Relaxed structures: Cs2LuInI6

The In and Lu atoms of Cs2LuInI6 were arranged in different patterns on the sites that they share. All patterns used one cell of 20 atoms with 4 of these sites, and the atoms and the lattice relaxed.

Cs2LuInI6 (I4/mmm), relaxed in r2SCAN (VASP):
{"group": "I4/mmm", "cell": {"a": 8.876, "c": 12.57}, "sites": [["Cs", "4d", 0, 0.5, 0.25], ["I", "4e", 0, 0, 0.2363], ["I", "8h", 0.2365, 0.2365, 0], ["In", "2b", 0, 0, 0.5], ["Lu", "2a", 0, 0, 0]]}

Cs2LuInI6 (I4/mmm), relaxed in PBEsol (VASP):
{"group": "I4/mmm", "cell": {"a": 8.739, "c": 12.386}, "sites": [["Cs", "4d", 0, 0.5, 0.25], ["I", "4e", 0, 0, 0.2372], ["I", "8h", 0.2377, 0.2377, 0], ["In", "2b", 0, 0, 0.5], ["Lu", "2a", 0, 0, 0]]}

Cs2LuInI6 (P4/mmm), P4/mmm order with 67% unlike pairs, relaxed in r2SCAN (VASP):
{"group": "P4/mmm", "cell": {"a": 8.883, "c": 6.28}, "sites": [["Cs", "2e", 0, 0.5, 0.5], ["I", "1b", 0, 0, 0.5], ["I", "1d", 0.5, 0.5, 0.5], ["I", "4j", 0.267, 0.267, 0], ["In", "1a", 0, 0, 0], ["Lu", "1c", 0.5, 0.5, 0]]}

Cs2LuInI6 (P4/mmm), P4/mmm order with 67% unlike pairs, relaxed in PBEsol (VASP):
{"group": "P4/mmm", "cell": {"a": 8.725, "c": 6.185}, "sites": [["Cs", "2e", 0, 0.5, 0.5], ["I", "1b", 0, 0, 0.5], ["I", "1d", 0.5, 0.5, 0.5], ["I", "4j", 0.265, 0.265, 0], ["In", "1a", 0, 0, 0], ["Lu", "1c", 0.5, 0.5, 0]]}

Cs2LuInI6 (P4/mmm), P4/mmm order with 33% unlike pairs, relaxed in r2SCAN (VASP):
{"group": "P4/mmm", "cell": {"a": 6.203, "c": 12.68}, "sites": [["Cs", "2h", 0.5, 0.5, 0.2956], ["I", "2e", 0, 0.5, 0.5], ["I", "2f", 0, 0.5, 0], ["I", "2g", 0, 0, 0.2289], ["In", "1b", 0, 0, 0.5], ["Lu", "1a", 0, 0, 0]]}

Cs2LuInI6 (P4/mmm), P4/mmm order with 33% unlike pairs, relaxed in PBEsol (VASP):
{"group": "P4/mmm", "cell": {"a": 6.108, "c": 12.447}, "sites": [["Cs", "2h", 0.5, 0.5, 0.2984], ["I", "2e", 0, 0.5, 0.5], ["I", "2f", 0, 0.5, 0], ["I", "2g", 0, 0, 0.2316], ["In", "1b", 0, 0, 0.5], ["Lu", "1a", 0, 0, 0]]}
